Relaxed structures: Fd-3m TiW(110) [bcc (110)] on Pm-3m SrTiO3(110)

3 cells of TiW(110) on 4 of SrTiO3(110), with [1-1-2] along [001]; the film is strained by +0.5% and +0.5% in the plane and −0.5% along its normal. The learned potential PET-MAD placed the film on the substrate, for up to three pairs of terminations. DFT then relaxed up to 6 Å on each side of the interface, with the rest of the substrate held and the rest of the film rigid, and the same atoms of each slab alone.

The interface (84 O, 28 Sr, 64 Ti and 36 W atoms), relaxed in r2SCAN+rVV10:
212
Lattice="7.804 0 0 0 11.0365 0 0 0 44.8" pbc="T T F"
O 1.954 4.438 6.655
O 5.856 4.438 6.655
O 1.954 9.956 6.655
O 5.856 9.956 6.655
O 0.002 2.602 7.561
O 3.904 2.602 7.561
O 0.002 8.12 7.561
O 3.904 8.12 7.561
Sr 0.002 0.075 7.737
Sr 3.904 0.075 7.737
Ti 1.952 3.034 7.684
Ti 5.854 3.034 7.684
Sr 0.002 5.593 7.737
Sr 3.904 5.593 7.737
Ti 1.952 8.552 7.684
Ti 5.854 8.552 7.684
O 1.952 1.203 8.974
O 5.854 1.203 8.974
O 1.952 6.721 8.974
O 5.854 6.721 8.974
O 1.951 3.964 9.234
O 5.853 3.964 9.234
O 1.951 9.482 9.234
O 5.853 9.482 9.234
Ti 1.953 0.065 10.461
Ti 5.855 0.065 10.461
Sr 0.001 2.793 10.507
Sr 3.903 2.793 10.507
O 0 5.502 10.469
O 3.902 5.502 10.469
Ti 1.953 5.583 10.461
Ti 5.855 5.583 10.461
Sr 0.001 8.312 10.507
Sr 3.903 8.312 10.507
O 0 11.02 10.469
O 3.902 11.02 10.469
O 1.951 1.38 11.854
O 5.853 1.38 11.854
O 1.951 4.139 11.854
O 5.853 4.139 11.854
O 1.951 6.898 11.854
O 5.853 6.898 11.854
O 1.951 9.657 11.854
O 5.853 9.657 11.854
Sr 0 0 13.233
Sr 3.902 0 13.233
O 0 2.759 13.233
Ti 1.951 2.759 13.233
O 3.902 2.759 13.233
Ti 5.853 2.759 13.233
Sr 0 5.518 13.233
Sr 3.902 5.518 13.233
O 0 8.277 13.233
Ti 1.951 8.277 13.233
O 3.902 8.277 13.233
Ti 5.853 8.277 13.233
O 1.951 1.38 14.613
O 5.853 1.38 14.613
O 1.951 4.139 14.613
O 5.853 4.139 14.613
O 1.951 6.898 14.613
O 5.853 6.898 14.613
O 1.951 9.657 14.613
O 5.853 9.657 14.613
O 0 0 15.993
Ti 1.951 0 15.993
O 3.902 0 15.993
Ti 5.853 0 15.993
Sr 0 2.759 15.993
Sr 3.902 2.759 15.993
O 0 5.518 15.993
Ti 1.951 5.518 15.993
O 3.902 5.518 15.993
Ti 5.853 5.518 15.993
Sr 0 8.277 15.993
Sr 3.902 8.277 15.993
O 1.951 1.38 17.372
O 5.853 1.38 17.372
O 1.951 4.139 17.372
O 5.853 4.139 17.372
O 1.951 6.898 17.372
O 5.853 6.898 17.372
O 1.951 9.657 17.372
O 5.853 9.657 17.372
Sr 0 0 18.752
Sr 3.902 0 18.752
O 0 2.759 18.752
Ti 1.951 2.759 18.752
O 3.902 2.759 18.752
Ti 5.853 2.759 18.752
Sr 0 5.518 18.752
Sr 3.902 5.518 18.752
O 0 8.277 18.752
Ti 1.951 8.277 18.752
O 3.902 8.277 18.752
Ti 5.853 8.277 18.752
O 5.882 4.168 20.142
O 1.908 1.42 20.219
O 5.902 1.416 20.218
O 1.932 4.172 20.15
O 5.83 6.942 20.209
O 1.988 6.952 20.22
O 2.004 9.69 20.16
O 5.804 9.681 20.168
Sr 7.801 2.744 21.425
Sr 3.896 2.777 21.41
Sr 3.908 8.271 21.44
Ti 1.941 5.517 21.487
Ti 5.869 5.508 21.482
O 0.014 5.646 21.527
Sr 0.001 8.265 21.476
Ti 1.956 11.019 21.497
Ti 5.857 11.018 21.507
O 3.904 0.185 21.568
O 3.908 5.442 21.555
O 0.006 10.89 21.571
O 1.8 4.114 22.93
O 6.045 4.103 22.899
O 2.175 9.629 22.96
O 5.645 9.632 22.974
O 1.757 1.348 23.102
O 6.06 1.331 23.083
O 5.782 6.841 23.068
O 2.053 6.857 23.118
Sr 3.907 0.1 24.075
O 3.897 2.717 24.06
Sr 3.92 5.421 24.054
Sr 7.789 5.475 24.117
Sr 0.023 10.927 24.136
Ti 5.763 2.771 24.248
O 0.022 8.363 24.161
Ti 1.932 2.787 24.268
Ti 1.966 8.293 24.315
Ti 5.862 8.251 24.308
O 3.924 7.956 24.922
O 0.105 2.898 25.019
O 5.668 4.246 25.657
O 2.197 4.603 25.708
O 2.237 10 25.679
O 5.803 9.743 25.753
Ti 6.543 2.718 26.843
Ti 4.015 7.215 26.802
Ti 1.354 3.229 26.928
Ti 4.012 9.801 26.852
Ti 1.374 6.061 27.002
W 1.52 0.513 27.097
W 3.946 4.343 27.11
W 6.658 8.033 27.068
Ti 6.618 10.921 27.071
W 3.985 1.612 27.181
W 6.542 5.441 27.162
W 1.334 8.813 27.161
W 5.286 0.678 29.225
W 0.096 1.601 29.184
Ti 2.695 2.5 29.219
Ti 5.291 3.424 29.242
W 0.081 4.346 29.228
W 2.673 5.259 29.216
Ti 5.253 6.208 29.199
Ti 0.086 7.1 29.247
W 2.7 8.008 29.219
W 5.26 8.964 29.232
Ti 2.698 10.774 29.213
Ti 0.072 9.874 29.273
Ti 6.609 2.55 31.426
Ti 1.385 3.405 31.435
Ti 1.403 6.178 31.446
Ti 3.992 7.12 31.442
Ti 6.568 10.813 31.447
W 1.378 0.669 31.458
W 3.994 1.603 31.467
W 3.983 4.351 31.469
W 6.581 5.292 31.455
W 6.585 8.041 31.47
W 1.379 8.949 31.47
Ti 3.965 9.871 31.46
W 5.285 0.68 33.675
W 0.083 1.6 33.675
Ti 2.684 2.519 33.675
Ti 5.285 3.439 33.675
W 0.083 4.359 33.675
W 2.684 5.278 33.675
Ti 5.285 6.198 33.675
Ti 0.083 7.118 33.675
W 2.684 8.037 33.675
W 5.285 8.957 33.675
Ti 0.083 9.877 33.675
Ti 2.684 10.797 33.675
W 1.389 0.676 35.927
W 3.978 1.605 35.928
Ti 6.585 2.521 35.887
Ti 1.383 3.441 35.886
W 3.99 4.355 35.927
W 6.579 5.284 35.928
Ti 1.383 6.199 35.887
Ti 3.985 7.119 35.886
W 6.591 8.034 35.927
W 1.377 8.963 35.928
Ti 3.984 9.878 35.887
Ti 6.586 10.798 35.886
W 5.288 0.678 37.978
W 0.072 1.603 37.976
W 0.085 4.357 37.978
W 2.673 5.281 37.976
W 2.687 8.036 37.978
W 5.274 8.96 37.976
Ti 2.663 2.534 38.154
Ti 5.301 3.429 38.16
Ti 5.265 6.213 38.154
Ti 0.098 7.107 38.16
Ti 0.062 9.892 38.154
Ti 2.7 10.786 38.16

The strained slab of Fd-3m TiW(110) [bcc (110)] alone (36 Ti and 36 W atoms), relaxed in r2SCAN+rVV10:
72
Lattice="7.804 0 0 0 11.0365 0 0 0 25.6" pbc="T T F"
Ti 6.58 2.567 7.203
Ti 1.453 3.421 7.203
Ti 1.378 6.246 7.203
Ti 4.055 7.099 7.203
Ti 3.979 9.925 7.203
Ti 6.656 10.778 7.203
W 1.452 0.674 7.422
W 3.981 1.634 7.422
W 4.053 4.353 7.422
W 6.582 5.312 7.422
W 6.654 8.032 7.422
W 1.38 8.991 7.422
W 5.329 0.688 9.449
W 0.104 1.621 9.449
W 0.126 4.367 9.449
W 2.706 5.3 9.449
W 2.728 8.046 9.449
W 5.307 8.979 9.449
Ti 2.712 2.535 9.48
Ti 5.323 3.453 9.48
Ti 5.313 6.214 9.48
Ti 0.12 7.132 9.48
Ti 0.11 9.893 9.48
Ti 2.721 10.81 9.48
W 1.408 0.696 11.704
W 4.025 1.612 11.704
Ti 6.631 2.527 11.678
Ti 1.403 3.46 11.678
W 4.01 4.375 11.704
W 6.626 5.291 11.704
Ti 1.429 6.206 11.678
Ti 4.005 7.139 11.678
W 6.611 8.054 11.704
W 1.423 8.97 11.704
Ti 4.03 9.885 11.678
Ti 6.606 10.818 11.678
W 5.318 0.695 13.911
W 0.115 1.614 13.911
Ti 2.717 2.534 13.911
Ti 5.318 3.454 13.911
W 0.115 4.373 13.911
W 2.717 5.293 13.911
Ti 5.318 6.213 13.911
Ti 0.115 7.133 13.911
W 2.717 8.052 13.911
W 5.318 8.972 13.911
Ti 0.115 9.892 13.911
Ti 2.717 10.811 13.911
Ti 6.618 2.535 16.122
Ti 1.416 3.455 16.122
Ti 1.415 6.214 16.122
Ti 4.018 7.134 16.122
Ti 4.017 9.893 16.122
Ti 6.619 10.813 16.122
W 1.421 0.691 16.163
W 4.011 1.62 16.164
W 4.023 4.37 16.163
W 6.612 5.299 16.164
W 6.624 8.048 16.163
W 1.409 8.978 16.164
W 5.321 0.693 18.214
W 0.105 1.617 18.212
W 0.118 4.372 18.214
W 2.706 5.296 18.212
W 2.719 8.05 18.214
W 5.307 8.975 18.212
Ti 2.696 2.549 18.39
Ti 5.334 3.443 18.396
Ti 5.298 6.228 18.39
Ti 0.131 7.122 18.396
Ti 0.095 9.906 18.39
Ti 2.732 10.801 18.396
